Relaxed structures: Pnnm Zr2Se(010) on Fm-3m Cu(110)

1 cell of Zr2Se(010) on 5 of Cu(110), with [001] along [001]; the film is strained by −0.3% and −1.3% in the plane and +0.9% along its normal. The learned potential PET-MAD placed the film on the substrate, for up to three pairs of terminations. DFT then relaxed up to 6 Å on each side of the interface, with the rest of the substrate held and the rest of the film rigid, and the same atoms of each slab alone.

The interface (50 Cu, 12 Se and 24 Zr atoms), relaxed in r2SCAN+rVV10:
86
Lattice="0 3.5694 0 -12.6197 0 0 0 0 40.96" pbc="T T F"
Cu -11.354 1.783 6.631
Cu -8.83 1.783 6.631
Cu -6.306 1.783 6.631
Cu -3.782 1.783 6.631
Cu -1.258 1.783 6.631
Cu -12.616 3.568 7.766
Cu -10.092 3.568 7.766
Cu -7.568 3.568 7.766
Cu -5.044 3.568 7.766
Cu -2.52 3.568 7.766
Cu -11.353 1.785 9.063
Cu -8.829 1.785 9.063
Cu -6.305 1.785 9.063
Cu -3.781 1.785 9.063
Cu -1.257 1.785 9.063
Cu -12.618 0 10.298
Cu -10.094 0 10.298
Cu -7.57 0 10.298
Cu -5.046 0 10.298
Cu -2.523 0 10.298
Cu -11.358 1.785 11.537
Cu -8.834 1.785 11.537
Cu -6.31 1.785 11.537
Cu -3.786 1.785 11.537
Cu -1.262 1.785 11.537
Cu -7.569 0 12.745
Cu -10.113 0 12.779
Cu -5.021 0 12.811
Cu -2.513 0 12.843
Cu -0.018 0 12.816
Cu -8.848 1.785 14.005
Cu -6.278 1.785 13.993
Cu -11.389 1.785 14.059
Cu -3.759 1.785 14.11
Cu -1.265 1.785 14.137
Cu -7.555 0 15.157
Cu -10.129 0 15.255
Cu -5.014 0 15.342
Cu -2.505 0 15.43
Cu -0.015 0 15.358
Cu -8.832 1.785 16.468
Cu -6.295 1.785 16.462
Cu -11.357 1.785 16.612
Cu -3.771 1.785 16.685
Cu -1.258 1.785 16.754
Cu -7.578 0.001 17.521
Cu -9.953 0.001 17.714
Cu -5.102 0 17.849
Cu -12.576 0 17.895
Cu -2.592 0 18.006
Zr -10.755 1.786 19.428
Se -5.818 1.784 19.612
Zr -1.463 1.785 19.786
Zr -7.841 3.569 20.114
Zr -4.105 3.569 20.716
Se -12.238 0.002 20.852
Se -9.216 1.784 21.655
Zr -6.461 1.783 22.363
Zr -1.625 3.567 22.714
Se -3.69 1.782 22.811
Zr -11.655 1.789 22.903
Zr -8.789 3.569 23.699
Zr -5.01 3.567 24.469
Se -10.112 1.791 25.328
Zr -2.153 1.774 25.294
Zr -12.182 0.016 25.353
Zr -7.314 1.766 25.848
Se -4.598 1.788 26.488
Zr -9.45 3.558 27.314
Se -1.598 3.554 27.375
Zr -12.231 1.779 28.012
Zr -5.921 3.566 28.113
Se -7.909 1.774 28.747
Zr -3.136 1.765 28.807
Se -10.909 3.56 29.603
Zr -1.003 3.554 30.241
Zr -5.884 1.771 30.802
Se -3.816 3.555 30.764
Zr -8.485 3.558 30.853
Zr -11.323 1.771 31.652
Zr -2.461 1.767 32.36
Zr -5.323 3.555 33.222
Zr -7.965 1.772 33.271
Se -10.07 3.558 33.378
Zr -0.28 3.556 33.617
Se -2.869 3.556 34.409

The strained slab of Pnnm Zr2Se(010) alone (12 Se and 24 Zr atoms), relaxed in r2SCAN+rVV10:
36
Lattice="0 3.5694 0 -12.6197 0 0 0 0 28.8" pbc="T T F"
Se -6.103 1.784 6.882
Zr -10.674 1.786 7.009
Zr -8.082 0 7.528
Zr -1.89 1.784 7.894
Zr -4.484 3.568 8.243
Se -12.353 0.002 8.256
Se -9.269 1.785 9.214
Zr -6.519 1.783 9.787
Se -3.703 1.782 10.194
Zr -1.678 3.567 10.322
Zr -11.71 1.79 10.389
Zr -8.751 0 11.212
Zr -4.98 3.568 11.925
Se -10.076 1.792 12.834
Zr -2.117 1.775 12.799
Zr -12.147 0.017 12.859
Zr -7.278 1.767 13.354
Se -4.563 1.789 13.993
Zr -9.415 3.558 14.819
Se -1.563 3.555 14.88
Zr -12.196 1.78 15.518
Zr -5.886 3.567 15.618
Se -7.873 1.775 16.252
Zr -3.101 1.766 16.313
Se -10.873 3.561 17.108
Zr -0.968 3.555 17.746
Zr -5.849 1.772 18.307
Se -3.781 3.556 18.27
Zr -8.45 3.559 18.358
Zr -11.288 1.772 19.157
Zr -2.426 1.768 19.866
Zr -5.288 3.556 20.727
Zr -7.929 1.773 20.777
Se -10.035 3.559 20.884
Zr -0.245 3.557 21.122
Se -2.834 3.557 21.914

The interface (50 Cu, 12 Se and 24 Zr atoms), relaxed in r2SCAN+rVV10:
86
Lattice="0 3.5694 0 -12.6197 0 0 0 0 40.96" pbc="T T F"
Cu -11.354 1.783 6.803
Cu -8.83 1.783 6.803
Cu -6.306 1.783 6.803
Cu -3.782 1.783 6.803
Cu -1.258 1.783 6.803
Cu -12.616 3.568 7.938
Cu -10.092 3.568 7.938
Cu -7.568 3.568 7.938
Cu -5.044 3.568 7.938
Cu -2.52 3.568 7.938
Cu -11.353 1.785 9.236
Cu -8.829 1.785 9.236
Cu -6.305 1.785 9.236
Cu -3.781 1.785 9.236
Cu -1.257 1.785 9.236
Cu -12.618 0 10.471
Cu -10.094 0 10.471
Cu -7.57 0 10.471
Cu -5.046 0 10.471
Cu -2.523 0 10.471
Cu -11.358 1.785 11.709
Cu -8.834 1.785 11.709
Cu -6.31 1.785 11.709
Cu -3.786 1.785 11.709
Cu -1.262 1.785 11.709
Cu -10.107 0 12.961
Cu -7.573 0.001 12.968
Cu -5.048 0 12.97
Cu -2.518 0.001 12.971
Cu -0.008 0.001 12.984
Cu -11.372 1.785 14.246
Cu -8.844 1.785 14.21
Cu -6.307 1.786 14.222
Cu -3.789 1.786 14.215
Cu -1.268 1.786 14.242
Cu -10.116 0.001 15.436
Cu -7.587 0.001 15.449
Cu -5.053 0.003 15.491
Cu -2.526 0.002 15.493
Cu -0.004 0 15.511
Cu -8.844 1.785 16.711
Cu -3.798 1.789 16.71
Cu -11.379 1.783 16.821
Cu -6.352 1.789 16.752
Cu -1.238 1.786 16.766
Cu -10.079 3.566 17.843
Cu -7.621 0.005 17.934
Cu -5.154 0.008 18.012
Cu -2.414 0.006 17.997
Cu -12.617 3.569 18.079
Se -3.755 1.799 19.261
Zr -6.452 1.798 19.778
Zr -1.204 1.802 20.121
Zr -11.209 0.03 20.283
Se -9.168 1.81 20.455
Zr -4.127 0.017 21.265
Zr -7.868 0.021 22.019
Zr -0.695 0.019 22.744
Zr -10.732 1.809 22.858
Se -2.746 1.803 22.86
Zr -5.567 1.804 23.365
Se -8.298 1.804 24.031
Zr -3.454 0.02 24.82
Se -11.304 0.028 24.876
Zr -0.671 1.803 25.51
Zr -6.985 0.016 25.62
Zr -9.765 1.812 26.304
Se -4.993 1.81 26.251
Se -1.992 0.011 27.14
Zr -11.893 0.029 27.776
Se -9.097 0.011 28.291
Zr -4.439 0.019 28.335
Zr -7.026 1.78 28.275
Zr -1.532 1.781 29.172
Zr -10.449 1.797 29.886
Zr -7.491 0.002 30.773
Zr -4.881 1.792 30.768
Se -2.847 0.006 30.917
Zr -0.039 0.006 31.322
Se -9.935 0.012 31.876
Se -6.78 1.791 32.93
Zr -2.06 1.787 32.852
Zr -4.69 0.002 33.131
Zr -11.162 1.794 33.514
Zr -8.536 0.007 34.049
Se -0.486 0.008 34.246

The strained slab of Pnnm Zr2Se(010) alone (12 Se and 24 Zr atoms), relaxed in r2SCAN+rVV10:
36
Lattice="0 3.5694 0 -12.6197 0 0 0 0 28.8" pbc="T T F"
Se -3.636 1.811 6.869
Zr -6.2 1.81 7.724
Se -9.026 1.81 7.836
Zr -11.169 0.027 8
Zr -1.166 1.811 8.045
Zr -3.989 0.026 8.911
Zr -7.858 0.025 9.612
Zr -10.705 1.813 10.44
Zr -0.664 0.025 10.483
Se -2.717 1.81 10.564
Zr -5.544 1.81 11.01
Se -8.267 1.808 11.658
Se -11.268 0.034 12.544
Zr -3.419 0.026 12.488
Zr -0.636 1.809 13.178
Zr -6.949 0.022 13.287
Se -4.958 1.815 13.918
Zr -9.73 1.817 13.971
Se -1.956 0.017 14.808
Zr -11.857 0.034 15.444
Zr -6.991 1.786 15.942
Se -9.062 0.017 15.958
Zr -4.403 0.025 16.002
Zr -1.497 1.787 16.839
Zr -10.414 1.803 17.553
Zr -7.456 0.008 18.44
Zr -4.846 1.798 18.435
Se -2.811 0.011 18.584
Zr -0.004 0.011 18.989
Se -9.9 0.018 19.543
Zr -2.025 1.793 20.519
Se -6.745 1.796 20.597
Zr -4.654 0.007 20.798
Zr -11.126 1.8 21.182
Zr -8.501 0.012 21.717
Se -0.45 0.013 21.913

The interface (50 Cu, 12 Se and 24 Zr atoms), relaxed in r2SCAN+rVV10:
86
Lattice="0 3.5694 0 -12.6197 0 0 0 0 43.2" pbc="T T F"
Cu -11.354 1.783 7.183
Cu -8.83 1.783 7.183
Cu -6.306 1.783 7.183
Cu -3.782 1.783 7.183
Cu -1.258 1.783 7.183
Cu -12.616 3.568 8.318
Cu -10.092 3.568 8.318
Cu -7.568 3.568 8.318
Cu -5.044 3.568 8.318
Cu -2.52 3.568 8.318
Cu -11.353 1.785 9.615
Cu -8.829 1.785 9.615
Cu -6.305 1.785 9.615
Cu -3.781 1.785 9.615
Cu -1.257 1.785 9.615
Cu -12.618 0 10.85
Cu -10.094 0 10.85
Cu -7.57 0 10.85
Cu -5.046 0 10.85
Cu -2.523 0 10.85
Cu -11.358 1.785 12.089
Cu -8.834 1.785 12.089
Cu -6.31 1.785 12.089
Cu -3.786 1.785 12.089
Cu -1.262 1.785 12.089
Cu -12.603 0 13.269
Cu -2.553 0 13.294
Cu -10.049 0 13.368
Cu -7.556 0 13.448
Cu -5.08 0 13.405
Cu -11.297 1.785 14.547
Cu -1.277 1.785 14.489
Cu -3.836 1.785 14.604
Cu -8.784 1.785 14.728
Cu -6.321 1.785 14.774
Cu -12.597 0 15.628
Cu -2.561 0.001 15.71
Cu -10.008 0.001 15.893
Cu -5.099 0.001 16.004
Cu -7.541 0.001 16.141
Cu -1.27 1.785 16.925
Cu -11.226 1.786 17.02
Cu -3.906 1.785 17.145
Cu -8.749 1.785 17.415
Cu -6.326 1.785 17.534
Cu -12.507 0.001 17.911
Cu -2.674 0.001 18.038
Cu -10.046 0.001 18.434
Cu -5.04 0 18.756
Cu -7.538 0 18.997
Se -1.231 0.001 19.802
Zr -11.815 1.786 19.84
Zr -3.234 1.785 20.22
Zr -6.047 1.784 20.998
Se -10.693 0.002 21.414
Zr -8.215 0.003 22.207
Se -4.062 0 22.226
Zr -0.935 0 22.327
Zr -11.224 1.788 23.355
Zr -2.795 1.783 23.954
Zr -5.519 0.004 24.62
Zr -7.982 1.789 24.751
Se -9.995 0.004 25.01
Zr -0.351 0.008 25.351
Se -3.069 3.56 25.988
Zr -10.844 1.789 26.82
Se -6.074 1.797 26.875
Zr -8.061 0.003 27.51
Zr -1.755 1.785 27.619
Se -12.383 0.009 28.25
Zr -4.536 0.011 28.303
Se -9.382 1.78 29.139
Zr -6.663 1.797 29.776
Zr -1.798 0.006 30.292
Zr -11.837 1.789 30.317
Se -3.872 1.795 30.289
Zr -8.932 0.001 31.138
Zr -5.194 0.008 31.969
Zr -2.312 1.795 32.694
Zr -12.408 0.004 32.808
Se -10.309 1.789 32.764
Zr -7.459 1.79 33.221
Se -4.648 1.792 34.081
Zr -9.495 0.006 34.632
Zr -6.297 0.009 35.264
Se -8.134 1.793 36.14

The strained slab of Pnnm Zr2Se(010) alone (12 Se and 24 Zr atoms), relaxed in r2SCAN+rVV10:
36
Lattice="0 3.5694 0 -12.6197 0 0 0 0 30.24" pbc="T T F"
Se -1.802 0.006 6.581
Zr -12.535 1.791 7.374
Zr -3.204 1.79 8.059
Se -10.883 0.007 8.603
Zr -1.096 0.005 9.437
Zr -6.016 1.791 9.791
Zr -8.553 0.008 10.026
Se -3.933 0.005 9.964
Zr -11.42 1.792 10.723
Zr -2.586 1.787 11.545
Zr -5.477 0.009 12.339
Se -10.135 0.008 12.418
Zr -8.075 1.792 12.404
Zr -0.305 0.012 12.908
Se -3.023 3.564 13.544
Zr -10.798 1.792 14.376
Se -6.028 1.8 14.432
Zr -8.015 0.006 15.066
Zr -1.708 1.788 15.176
Se -12.337 0.012 15.807
Zr -4.489 0.014 15.86
Se -9.335 1.783 16.696
Zr -6.616 1.801 17.332
Zr -1.752 0.01 17.848
Se -3.826 1.798 17.846
Zr -11.791 1.792 17.874
Zr -8.886 0.005 18.695
Zr -5.147 0.012 19.526
Se -10.262 1.792 20.32
Zr -2.266 1.798 20.251
Zr -12.362 0.008 20.365
Zr -7.412 1.793 20.778
Se -4.601 1.796 21.637
Zr -9.449 0.009 22.189
Zr -6.251 0.012 22.821
Se -8.088 1.797 23.697
